Relaxed structures from a DFT study of an O vacancy near the interface of amorphous HfO2 on monolayer WSe2

They can include metastable forms and reference structures, such as a clean host or a free molecule. Learned potentials proposed many of the starting structures, and made any amorphous part.

A reaction's end (H10Hf50O103Se32W16, charge +2), relaxed in r2SCAN+rVV10:
211
Lattice="13.1978 0 0 0 11.4296 0 0 0 20.1295" pbc="T T T"
Se 8.583 6.35 1.55
Se 1.952 0.594 1.611
Se 5.258 0.636 1.624
Se 8.598 0.614 1.568
Se 11.883 0.611 1.594
Se 3.588 3.445 1.595
Se 0.311 3.466 1.58
Se 6.917 3.467 1.558
Se 10.25 3.459 1.567
Se 1.957 6.339 1.604
Se 5.24 6.336 1.567
Se 11.895 6.316 1.59
Se 0.322 9.185 1.594
Se 3.586 9.23 1.613
Se 6.95 9.219 1.573
Se 10.251 9.2 1.582
W 8.589 2.521 3.225
W 3.598 5.369 3.235
W 6.927 5.384 3.205
W 10.232 5.37 3.224
W 5.269 8.268 3.214
W 8.589 8.251 3.23
W 6.955 11.111 3.246
W 1.942 2.502 3.261
W 11.868 2.514 3.26
W 5.266 2.556 3.256
W 0.312 5.365 3.262
W 1.968 8.244 3.272
W 11.877 8.222 3.256
W 0.313 11.081 3.283
W 3.603 11.1 3.292
W 10.234 11.097 3.26
Se 5.271 6.347 4.841
Se 5.312 0.648 4.933
Se 8.588 0.636 4.92
Se 11.865 0.619 4.941
Se 0.3 3.472 4.933
Se 3.572 3.479 4.894
Se 6.959 3.489 4.882
Se 10.215 3.482 4.908
Se 1.953 6.327 4.91
Se 8.575 6.329 4.867
Se 11.856 6.317 4.926
Se 0.313 9.172 4.944
Se 3.635 9.178 4.929
Se 6.93 9.19 4.894
Se 10.228 9.183 4.921
Se 1.952 0.612 4.954
H 3.014 5.754 6.942
H 5.992 6.634 7.006
O 5.111 3.381 7.243
H 8.535 7.081 7.285
H 0.408 0.384 7.479
Hf 5.763 1.604 7.617
O 3.54 6.011 7.714
O 0.155 10.898 7.673
O 1.033 2.169 7.767
O 11.078 2.47 7.888
O 6.236 6.27 7.874
O 8.432 7.762 7.967
O 2.998 9.385 8.071
O 4.009 0.953 8.155
H 8.271 1.231 8.354
O 13.158 5.102 8.487
O 1.072 7.738 8.485
Hf 12.771 3.228 8.613
Hf 4.997 4.766 8.71
H 7.33 3.235 8.83
O 6.128 11.319 8.833
O 11.961 8.711 8.885
O 10.72 6.444 8.993
Hf 3.015 7.579 9.025
Hf 2.423 1.89 9.11
Hf 0.674 9.712 9.095
O 6.468 2.896 9.212
Hf 4.17 10.459 9.245
Hf 10.041 8.317 9.275
O 5.171 8.613 9.281
O 3.42 3.672 9.428
Hf 10.125 1.993 9.495
Hf 12.762 6.769 9.516
Hf 6.894 7.483 9.464
O 8.868 3.739 9.557
O 2.141 11.357 9.648
O 8.141 9.229 9.824
O 9.946 11.22 9.8
Hf 7.864 11.244 9.882
O 4.161 6.172 10.136
O 0.913 2.973 10.245
O 6.491 5.364 10.192
O 11.872 1.326 10.374
O 11.37 3.648 10.356
Hf 9.977 5.223 10.545
O 2.36 9.031 10.492
O 1.667 6.302 10.566
O 8.798 7.031 10.674
O 13.183 10.632 10.907
O 8.461 1.497 10.974
Hf 2.306 4.475 11.022
Hf 7.407 3.364 11.093
O 13.156 8.085 11.14
O 3.078 1.727 11.154
O 10.505 8.965 11.201
O 4.299 10.722 11.331
O 11.611 6.112 11.356
Hf 11.279 11.048 11.454
O 6.422 7.823 11.556
O 7.1 10.516 11.649
Hf 1.842 11.204 11.74
Hf 12.681 2.685 11.869
Hf 5.245 6.062 11.882
O 6.307 1.869 12.08
O 8.891 4.39 12.086
Hf 1.756 7.84 12.066
Hf 8.469 8.738 12.072
O 0.886 4.293 12.417
O 3.76 4.702 12.351
O 3.84 7.81 12.415
Hf 4.441 1.271 12.482
O 6.34 4.414 12.548
Hf 11.726 7.681 12.637
Hf 5.282 9.346 12.585
O 0.808 1.301 12.69
O 11.282 1.254 12.776
O 9.364 10.67 12.881
O 1.464 9.63 13.042
Hf 7.676 0.505 13.126
O 3.013 0.19 13.421
O 11.83 3.728 13.402
O 9.778 8.075 13.501
O 11.914 9.664 13.465
O 0.472 7.21 13.569
O 5.645 11.312 13.59
O 8.525 2.29 13.689
O 7.133 8.931 13.684
O 3.758 2.538 13.968
Hf 7.854 4.273 13.969
O 5.226 6.323 14.03
O 11.486 6.232 14.146
O 8.006 6.265 14.079
Hf 0.089 5.121 14.211
Hf 10.525 2.432 14.255
Hf 1.945 1.609 14.492
Hf 4.288 4.42 14.465
O 2.641 5.631 14.577
O 4.751 9.024 14.602
Hf 0.433 9.588 14.824
Hf 10.257 10.056 14.799
O 0.752 3.203 14.878
O 6.253 3.933 15.101
O 9.611 4.26 15.121
Hf 6.628 7.546 15.099
O 7.696 11.342 15.091
Hf 9.787 6.509 15.168
O 10.164 0.687 15.285
Hf 3.426 7.336 15.266
O 1.298 11.305 15.411
Hf 5.614 10.741 15.551
O 1.893 8.574 15.759
O 10.22 8.35 15.937
O 12.022 10.385 15.851
O 11.513 2.591 16.087
O 13.119 5.221 16.228
O 7.951 6.842 16.434
O 5.143 7.085 16.376
O 2.339 2.087 16.492
O 4.226 4.019 16.543
O 6.064 1.127 16.626
O 6.64 9.329 16.567
O 8.136 2.831 16.845
O 4.01 11.056 16.809
Hf 8.336 0.749 16.919
Hf 0.229 3.232 16.927
Hf 11.421 0.545 17.105
Hf 6.207 3.394 17.085
O 10.201 5.808 17.085
O 2.883 6.629 17.069
O 12.712 7.968 17.113
O 9.69 10.56 17.074
Hf 10.09 3.698 17.271
Hf 1.959 0.149 17.422
O 0.103 1.177 17.57
Hf 1.568 7.997 17.861
Hf 10.815 8.812 17.851
O 9.979 1.643 17.973
O 6.446 5.138 18.04
Hf 3.216 3.123 18.109
Hf 12.32 6.083 18.071
O 11.875 4.03 18.208
Hf 4.698 6.483 18.216
Hf 8.162 6.423 18.329
O 1.375 9.955 18.322
Hf 5.084 0.5 18.415
O 1.411 3.747 18.402
O 7.334 0.012 18.503
Hf 7.034 9.404 18.545
O 8.819 8.378 18.587
O 11.781 10.487 18.632
O 5.234 2.576 18.663
O 3.122 1.123 18.798
H 12.733 10.368 18.834
O 8.988 4.549 18.918
O 6.42 7.475 18.898
O 3.556 8.074 18.924
O 0.796 6.582 18.977
O 3.601 4.989 19.143
O 11.09 7.28 19.061
H 4.038 8.904 19.171
O 5.24 10.101 19.174
H 2.68 5.304 19.257
H 8.471 3.969 19.493

A reaction's end (H10Hf50O103Se32W16, charge +2), relaxed in r2SCAN+rVV10:
211
Lattice="13.1978 0 0 0 11.4296 0 0 0 20.1295" pbc="T T T"
Se 6.877 3.442 1.528
Se 10.21 3.435 1.55
Se 5.191 6.31 1.547
Se 8.544 6.328 1.533
Se 1.904 0.562 1.591
Se 5.213 0.607 1.589
Se 8.556 0.582 1.552
Se 11.839 0.583 1.58
Se 0.262 3.441 1.561
Se 3.534 3.418 1.57
Se 1.913 6.311 1.593
Se 11.851 6.291 1.58
Se 0.278 9.155 1.584
Se 3.541 9.199 1.602
Se 6.907 9.19 1.563
Se 10.21 9.172 1.57
W 1.891 2.472 3.237
W 5.217 2.522 3.219
W 8.548 2.493 3.199
W 11.823 2.487 3.244
W 0.268 5.337 3.248
W 3.555 5.338 3.219
W 10.186 5.344 3.211
W 6.881 5.362 3.178
W 5.223 8.235 3.199
W 8.547 8.224 3.218
W 11.834 8.196 3.247
W 6.9 11.088 3.228
W 10.192 11.069 3.246
W 1.923 8.215 3.262
W 0.27 11.053 3.268
W 3.565 11.078 3.271
Se 6.908 3.46 4.831
Se 5.227 6.311 4.822
Se 1.912 0.586 4.934
Se 5.26 0.633 4.914
Se 8.538 0.606 4.896
Se 11.823 0.592 4.927
Se 0.256 3.444 4.915
Se 3.524 3.438 4.867
Se 10.168 3.454 4.891
Se 1.913 6.293 4.897
Se 8.525 6.301 4.853
Se 11.812 6.288 4.914
Se 0.27 9.147 4.935
Se 3.594 9.156 4.915
Se 6.881 9.166 4.877
Se 10.182 9.157 4.911
H 5.907 6.71 6.98
O 5.145 3.652 7.111
H 2.867 5.871 7.059
H 8.064 2.096 7.281
H 8.498 7.073 7.309
H 0.399 0.433 7.484
Hf 5.694 1.911 7.73
O 3.518 6.196 7.698
O 0.157 10.948 7.699
O 1.004 2.199 7.753
H 8.033 2.649 7.812
O 6.184 6.364 7.843
O 11.025 2.458 7.951
O 8.422 7.75 7.998
O 3.98 1.061 8.135
O 2.915 9.52 8.162
O 13.147 5.117 8.507
O 1.088 7.768 8.541
Hf 12.755 3.246 8.609
O 6.272 0.066 8.694
Hf 4.968 4.848 8.705
O 11.965 8.725 8.912
O 10.73 6.448 9.002
Hf 2.405 1.992 9.101
Hf 3.044 7.676 9.066
Hf 0.685 9.748 9.098
O 3.207 3.911 9.236
O 5.212 8.809 9.222
Hf 4.202 10.608 9.189
Hf 10.04 8.294 9.291
O 5.908 2.964 9.405
O 8.886 3.84 9.501
Hf 12.765 6.785 9.533
Hf 6.829 7.519 9.454
Hf 10.168 2.076 9.625
O 2.175 0.049 9.737
O 8.151 9.198 9.853
Hf 7.793 11.179 9.943
O 9.881 11.288 9.852
O 4.368 6.427 10.081
O 0.858 2.952 10.245
O 6.553 5.433 10.155
O 11.887 1.305 10.418
O 11.368 3.644 10.411
O 8.261 1.624 10.512
Hf 9.948 5.243 10.567
O 1.813 6.296 10.591
O 2.314 9.101 10.59
O 8.821 7.033 10.727
Hf 7.283 3.458 10.857
O 13.164 10.594 10.924
O 3.227 2.122 11.11
Hf 2.305 4.39 11.06
O 13.176 8.036 11.18
O 10.51 8.975 11.216
O 4.373 10.843 11.266
O 11.615 6.11 11.361
Hf 11.27 11.024 11.475
O 6.425 7.892 11.556
O 7.102 10.542 11.687
Hf 1.829 11.09 11.771
Hf 12.689 2.649 11.898
Hf 5.278 6.121 11.888
O 8.852 4.326 12.035
Hf 1.77 7.779 12.097
Hf 8.476 8.715 12.092
O 6.414 1.883 12.167
O 3.771 4.802 12.313
Hf 4.489 1.349 12.404
O 0.861 4.278 12.426
O 3.858 7.867 12.436
O 6.314 4.439 12.482
Hf 5.275 9.398 12.607
O 0.835 1.273 12.666
Hf 11.731 7.657 12.659
O 11.284 1.221 12.801
O 9.351 10.672 12.905
O 1.455 9.582 13.099
Hf 7.655 0.481 13.249
O 3.048 0.217 13.328
O 11.817 3.704 13.417
O 9.771 8.055 13.514
O 11.912 9.64 13.497
O 0.465 7.174 13.598
O 5.625 11.329 13.633
O 8.583 2.221 13.7
O 7.126 8.946 13.697
O 3.759 2.557 13.93
Hf 7.857 4.218 13.86
O 5.244 6.337 14.032
O 7.992 6.221 14.068
O 11.469 6.202 14.15
Hf 0.066 5.095 14.213
Hf 10.539 2.402 14.292
Hf 4.321 4.421 14.437
Hf 1.967 1.593 14.469
O 2.668 5.629 14.563
O 4.752 9.03 14.621
Hf 10.268 10.032 14.82
O 0.746 3.161 14.868
Hf 0.427 9.547 14.879
O 6.274 3.866 15.05
O 9.583 4.225 15.108
Hf 6.638 7.537 15.103
Hf 9.763 6.465 15.171
O 7.69 11.312 15.165
O 10.177 0.652 15.322
Hf 3.443 7.323 15.274
O 1.323 11.284 15.393
Hf 5.601 10.721 15.591
O 1.923 8.563 15.781
O 10.225 8.32 15.941
O 12.024 10.36 15.889
O 11.51 2.57 16.118
O 13.123 5.192 16.223
O 7.96 6.836 16.43
O 5.157 7.074 16.38
O 2.359 2.068 16.471
O 4.242 4.017 16.511
O 6.636 9.31 16.597
O 6.065 1.109 16.663
O 4.007 11.042 16.833
O 8.146 2.799 16.878
Hf 0.233 3.205 16.925
Hf 8.342 0.725 16.988
Hf 11.425 0.522 17.139
Hf 6.215 3.372 17.053
O 10.194 5.774 17.082
O 2.895 6.601 17.069
O 12.735 7.953 17.09
O 9.692 10.537 17.116
Hf 10.086 3.679 17.288
Hf 1.969 0.137 17.418
O 0.114 1.159 17.569
Hf 1.59 7.979 17.868
Hf 10.819 8.794 17.852
O 9.989 1.62 18.016
O 6.457 5.118 18.011
Hf 3.228 3.116 18.084
Hf 12.334 6.064 18.056
O 11.882 4.018 18.212
Hf 4.708 6.456 18.215
Hf 8.164 6.402 18.328
O 1.382 9.941 18.315
Hf 5.084 0.496 18.45
O 1.42 3.729 18.387
O 5.234 2.582 18.648
O 8.82 8.353 18.592
Hf 7.028 9.378 18.574
O 7.33 11.422 18.556
O 11.797 10.458 18.651
O 3.12 1.124 18.796
H 12.751 10.335 18.841
O 8.988 4.533 18.929
O 6.424 7.445 18.909
O 3.567 8.053 18.918
O 0.802 6.561 18.969
O 11.101 7.256 19.043
O 3.603 4.967 19.133
H 2.682 5.281 19.248
H 4.048 8.885 19.167
O 5.225 10.077 19.172
H 8.461 3.956 19.498

A reaction's end (H10Hf50O103Se32W16, charge +2), relaxed in HSE06+D3(BJ):
211
Lattice="13.1978 0 0 0 11.4296 0 0 0 20.1295" pbc="T T T"
Se 6.978 3.532 1.55
Se 8.648 6.417 1.547
Se 2.019 0.664 1.622
Se 5.316 0.701 1.618
Se 8.66 0.679 1.558
Se 11.953 0.679 1.591
Se 0.384 3.533 1.584
Se 3.651 3.51 1.608
Se 10.322 3.529 1.561
Se 2.02 6.405 1.608
Se 5.291 6.399 1.574
Se 11.957 6.391 1.582
Se 0.391 9.253 1.601
Se 3.647 9.296 1.622
Se 7.008 9.282 1.577
Se 10.313 9.266 1.578
W 5.334 2.616 3.241
W 8.654 2.589 3.196
W 11.936 2.583 3.242
W 0.372 5.436 3.245
W 3.66 5.431 3.232
W 10.295 5.442 3.204
W 6.99 5.45 3.182
W 5.329 8.33 3.205
W 8.651 8.316 3.212
W 11.939 8.292 3.24
W 7.011 11.182 3.227
W 10.295 11.165 3.236
W 2.01 2.572 3.26
W 2.033 8.309 3.265
W 0.379 11.149 3.271
W 3.674 11.169 3.285
Se 7.029 3.561 4.836
Se 5.34 6.409 4.816
Se 8.635 6.395 4.836
Se 2.018 0.678 4.931
Se 5.375 0.72 4.907
Se 8.651 0.706 4.878
Se 11.924 0.686 4.906
Se 0.363 3.544 4.905
Se 3.652 3.538 4.882
Se 10.275 3.551 4.868
Se 2.014 6.388 4.886
Se 11.916 6.387 4.893
Se 0.374 9.239 4.917
Se 3.702 9.246 4.911
Se 6.993 9.262 4.86
Se 10.286 9.254 4.888
H 2.924 5.825 7.021
H 5.965 6.528 6.992
O 5.33 3.496 7.198
H 8.395 7.124 7.28
H 0.336 0.367 7.492
O 3.537 6.114 7.707
O 0.094 10.893 7.73
O 0.957 2.155 7.753
Hf 5.781 1.736 7.891
O 10.965 2.447 7.903
O 6.217 6.227 7.878
O 8.322 7.762 7.998
O 3.943 0.987 8.186
H 7.873 1.316 8.246
O 2.763 9.445 8.197
H 8.543 4.037 8.463
O 13.044 5.064 8.518
Hf 12.693 3.189 8.591
O 1.026 7.683 8.562
Hf 4.964 4.729 8.723
O 11.889 8.639 8.899
O 6.024 11.275 8.893
O 10.619 6.39 8.998
Hf 2.364 1.933 9.093
Hf 3.005 7.578 9.07
Hf 0.65 9.674 9.094
O 3.164 3.857 9.217
O 5.055 8.698 9.177
Hf 9.945 8.259 9.289
Hf 4.059 10.533 9.253
O 8.755 3.802 9.371
Hf 10.084 1.941 9.531
O 5.822 2.834 9.549
Hf 12.68 6.748 9.508
Hf 6.704 7.506 9.454
O 2.093 0.013 9.808
O 8.07 9.212 9.846
O 9.835 11.243 9.788
Hf 7.742 11.224 9.891
O 4.413 6.398 10.061
O 0.785 2.907 10.228
O 6.506 5.317 10.22
O 11.811 1.258 10.354
O 11.208 3.568 10.383
Hf 9.925 5.248 10.612
O 1.872 6.237 10.601
O 2.257 9.055 10.624
O 8.781 7.035 10.722
O 8.317 1.589 10.781
O 13.062 10.511 10.937
Hf 7.143 3.354 10.994
O 3.173 2.142 11.12
Hf 2.284 4.298 11.07
O 13.143 7.932 11.176
O 10.471 8.967 11.205
O 4.306 10.772 11.319
O 11.531 6.071 11.372
Hf 11.184 11.01 11.435
O 6.381 7.873 11.543
O 7.083 10.544 11.681
Hf 1.699 10.961 11.834
Hf 12.627 2.584 11.861
Hf 5.244 6.092 11.903
O 8.752 4.289 11.962
Hf 1.751 7.705 12.113
Hf 8.443 8.734 12.074
O 6.298 1.855 12.227
O 3.749 4.774 12.303
Hf 4.381 1.267 12.405
O 0.811 4.202 12.403
O 3.837 7.823 12.464
O 6.233 4.38 12.582
Hf 5.258 9.368 12.63
O 0.755 1.21 12.661
Hf 11.713 7.643 12.678
O 11.246 1.183 12.778
O 9.347 10.657 12.899
Hf 7.621 0.48 13.207
O 1.368 9.461 13.165
O 2.948 0.162 13.333
O 11.737 3.668 13.348
O 9.739 8.047 13.502
O 0.445 7.015 13.554
O 11.91 9.529 13.619
O 5.585 11.294 13.639
O 8.559 2.224 13.697
O 7.124 8.929 13.679
O 3.693 2.497 13.928
Hf 7.863 4.212 13.893
O 5.266 6.327 14.045
O 7.992 6.205 14.071
O 11.417 6.175 14.126
Hf 13.171 5.015 14.154
Hf 10.508 2.369 14.288
Hf 4.369 4.345 14.4
Hf 1.891 1.54 14.472
O 2.772 5.556 14.604
O 4.795 8.993 14.645
O 0.657 3.092 14.84
Hf 10.246 10.018 14.814
Hf 0.372 9.43 15.05
O 6.317 3.861 15.089
O 9.582 4.215 15.104
Hf 6.643 7.539 15.103
O 7.674 11.332 15.135
Hf 9.74 6.469 15.174
O 10.174 0.638 15.323
Hf 3.506 7.261 15.284
O 1.267 11.233 15.439
Hf 5.606 10.72 15.602
O 2.029 8.544 15.778
O 10.215 8.317 15.936
O 11.959 10.344 15.963
O 11.484 2.571 16.122
O 13.124 5.167 16.157
O 7.97 6.852 16.428
O 5.209 7.065 16.41
O 2.307 2.065 16.457
O 4.279 3.934 16.486
O 6.662 9.338 16.614
O 6.088 1.103 16.68
O 4.018 11.064 16.842
O 8.157 2.81 16.89
Hf 0.235 3.199 16.913
O 12.863 8.012 16.883
Hf 8.322 0.738 16.978
Hf 6.232 3.385 17.09
O 10.184 5.774 17.076
O 2.965 6.59 17.103
O 9.647 10.556 17.133
Hf 11.409 0.545 17.154
Hf 10.095 3.683 17.309
Hf 1.964 0.152 17.424
O 0.094 1.177 17.588
Hf 10.808 8.858 17.819
Hf 12.383 6.101 17.932
Hf 1.677 8.001 17.853
O 9.978 1.634 18.024
O 6.471 5.137 18.032
Hf 3.239 3.118 18.058
O 11.908 4.07 18.181
O 1.445 3.77 18.336
Hf 8.18 6.418 18.325
Hf 4.748 6.482 18.252
O 1.388 9.95 18.3
Hf 5.098 0.503 18.459
O 7.34 0.018 18.574
O 8.863 8.359 18.599
Hf 7.069 9.407 18.588
O 5.244 2.58 18.659
O 11.778 10.495 18.678
O 3.131 1.146 18.783
O 9.003 4.561 18.948
O 0.801 6.609 18.897
O 11.22 7.332 18.939
O 6.473 7.471 18.927
O 3.608 8.084 18.94
H 12.724 10.368 18.87
O 3.653 4.954 19.13
H 2.736 5.264 19.241
H 4.099 8.912 19.174
O 5.262 10.088 19.18
H 8.501 4.002 19.55

A reaction's end (H10Hf50O103Se32W16, charge +2), relaxed in HSE06+D3(BJ):
211
Lattice="13.1978 0 0 0 11.4296 0 0 0 20.1295" pbc="T T T"
Se 6.896 3.495 1.536
Se 8.565 6.377 1.545
Se 1.925 0.614 1.595
Se 8.575 0.636 1.559
Se 11.859 0.635 1.584
Se 5.232 0.656 1.6
Se 0.282 3.493 1.565
Se 3.555 3.47 1.578
Se 10.23 3.486 1.559
Se 11.866 6.348 1.578
Se 1.929 6.364 1.592
Se 5.21 6.362 1.557
Se 0.299 9.207 1.59
Se 6.929 9.239 1.574
Se 10.227 9.224 1.577
Se 3.56 9.252 1.606
W 1.913 2.525 3.227
W 8.564 2.547 3.192
W 11.844 2.538 3.234
W 5.237 2.576 3.211
W 0.286 5.392 3.234
W 3.572 5.391 3.209
W 6.9 5.413 3.172
W 10.206 5.397 3.203
W 11.853 8.248 3.236
W 5.242 8.289 3.193
W 8.566 8.274 3.212
W 6.921 11.139 3.22
W 10.211 11.122 3.236
W 1.944 8.265 3.252
W 0.29 11.105 3.257
W 3.582 11.129 3.263
Se 3.545 3.493 4.844
Se 6.923 3.517 4.814
Se 5.245 6.366 4.801
Se 8.545 6.351 4.833
Se 1.93 0.64 4.909
Se 11.843 0.643 4.902
Se 5.278 0.687 4.887
Se 8.558 0.66 4.873
Se 0.279 3.497 4.889
Se 10.188 3.506 4.868
Se 1.933 6.343 4.873
Se 11.834 6.341 4.888
Se 0.291 9.198 4.908
Se 3.611 9.208 4.894
Se 6.901 9.218 4.855
Se 10.203 9.209 4.887
H 5.912 6.654 6.976
O 5.132 3.622 7.112
H 2.862 5.892 7.068
H 8.034 2.101 7.224
H 8.472 7.058 7.313
H 0.394 0.401 7.502
Hf 5.66 1.883 7.739
O 3.509 6.195 7.715
O 0.163 10.921 7.726
O 1.001 2.179 7.766
H 7.996 2.646 7.76
O 6.184 6.322 7.841
O 11.022 2.451 7.939
O 8.396 7.729 8.001
O 3.953 1.027 8.159
O 2.857 9.499 8.23
O 13.13 5.102 8.517
Hf 12.749 3.234 8.6
O 1.074 7.734 8.584
O 6.259 0.052 8.683
Hf 4.953 4.822 8.701
O 11.945 8.681 8.925
O 10.703 6.419 8.996
Hf 2.386 1.967 9.128
Hf 3.029 7.643 9.109
Hf 0.671 9.709 9.115
O 3.183 3.903 9.228
O 5.189 8.798 9.204
Hf 4.178 10.589 9.213
Hf 10.01 8.259 9.297
O 5.89 2.946 9.401
O 8.866 3.816 9.499
Hf 12.731 6.76 9.544
Hf 6.788 7.499 9.454
Hf 10.14 2.076 9.598
O 2.174 0.042 9.829
O 8.13 9.178 9.847
O 9.847 11.279 9.832
Hf 7.771 11.159 9.937
O 4.423 6.439 10.07
O 0.836 2.92 10.245
O 6.546 5.397 10.171
O 11.843 1.283 10.414
O 11.347 3.618 10.397
O 8.238 1.607 10.491
Hf 9.927 5.221 10.56
O 1.882 6.269 10.621
O 8.817 7.022 10.721
O 2.283 9.085 10.654
Hf 7.261 3.433 10.862
O 13.097 10.545 10.937
O 3.253 2.194 11.12
Hf 2.321 4.333 11.083
O 13.181 7.972 11.202
O 10.498 8.97 11.22
O 4.451 10.822 11.258
O 11.581 6.092 11.354
Hf 11.209 11.026 11.45
O 6.428 7.881 11.556
O 7.138 10.525 11.703
Hf 1.732 10.976 11.834
Hf 12.674 2.598 11.889
Hf 5.288 6.106 11.903
O 8.823 4.311 12.022
Hf 1.774 7.726 12.14
Hf 8.485 8.701 12.091
O 6.397 1.85 12.172
O 3.784 4.8 12.317
Hf 4.468 1.305 12.387
O 0.854 4.218 12.421
O 6.301 4.409 12.507
O 3.872 7.852 12.464
Hf 5.297 9.379 12.625
O 0.805 1.221 12.677
Hf 11.736 7.622 12.675
O 11.278 1.186 12.81
O 9.372 10.661 12.921
O 1.4 9.487 13.181
O 3.019 0.172 13.291
Hf 7.647 0.467 13.256
O 11.787 3.666 13.383
O 9.766 8.024 13.51
O 0.469 7.039 13.579
O 11.929 9.531 13.62
O 5.621 11.307 13.648
O 8.594 2.203 13.687
O 7.15 8.932 13.693
O 3.744 2.505 13.927
Hf 7.871 4.2 13.862
O 5.284 6.322 14.047
O 8.001 6.196 14.087
O 11.45 6.165 14.142
Hf 0.021 5.025 14.174
Hf 10.536 2.374 14.304
Hf 4.364 4.364 14.416
Hf 1.948 1.538 14.469
O 2.763 5.584 14.596
O 4.815 9.002 14.645
Hf 10.282 10.022 14.823
O 0.716 3.094 14.853
Hf 0.394 9.44 15.039
O 6.308 3.829 15.059
O 9.591 4.204 15.11
Hf 6.664 7.534 15.107
Hf 9.761 6.457 15.173
O 7.689 11.322 15.171
O 10.181 0.642 15.348
Hf 3.518 7.279 15.286
O 1.313 11.236 15.431
Hf 5.62 10.714 15.612
O 2.04 8.552 15.788
O 10.234 8.318 15.94
O 11.993 10.362 15.958
O 11.511 2.566 16.134
O 13.156 5.162 16.176
O 7.992 6.855 16.435
O 5.22 7.065 16.407
O 2.348 2.056 16.466
O 4.282 3.958 16.496
O 6.668 9.329 16.625
O 6.1 1.103 16.69
O 8.169 2.805 16.899
Hf 0.257 3.191 16.92
O 12.867 8.008 16.904
O 4.036 11.057 16.851
Hf 8.345 0.735 17.003
Hf 6.24 3.373 17.069
O 10.21 5.77 17.076
O 2.973 6.591 17.097
Hf 11.428 0.54 17.17
O 9.676 10.555 17.158
Hf 10.111 3.682 17.309
Hf 1.983 0.146 17.427
O 0.12 1.167 17.591
Hf 10.819 8.845 17.83
Hf 12.391 6.094 17.943
Hf 1.681 7.996 17.856
O 9.997 1.636 18.04
O 6.484 5.127 18.017
Hf 3.255 3.112 18.07
O 11.923 4.063 18.188
Hf 4.755 6.467 18.244
Hf 8.184 6.41 18.328
O 1.403 9.945 18.308
O 1.457 3.746 18.357
Hf 5.112 0.498 18.468
O 7.351 0.005 18.587
O 8.866 8.351 18.61
Hf 7.071 9.394 18.595
O 5.258 2.58 18.655
O 11.808 10.478 18.68
O 3.147 1.136 18.795
O 9.015 4.558 18.946
O 0.815 6.598 18.903
O 6.475 7.455 18.931
O 3.619 8.071 18.938
H 12.758 10.345 18.854
O 11.225 7.321 18.955
O 3.654 4.953 19.133
H 2.736 5.261 19.238
H 4.109 8.899 19.173
O 5.265 10.078 19.185
H 8.506 3.99 19.532
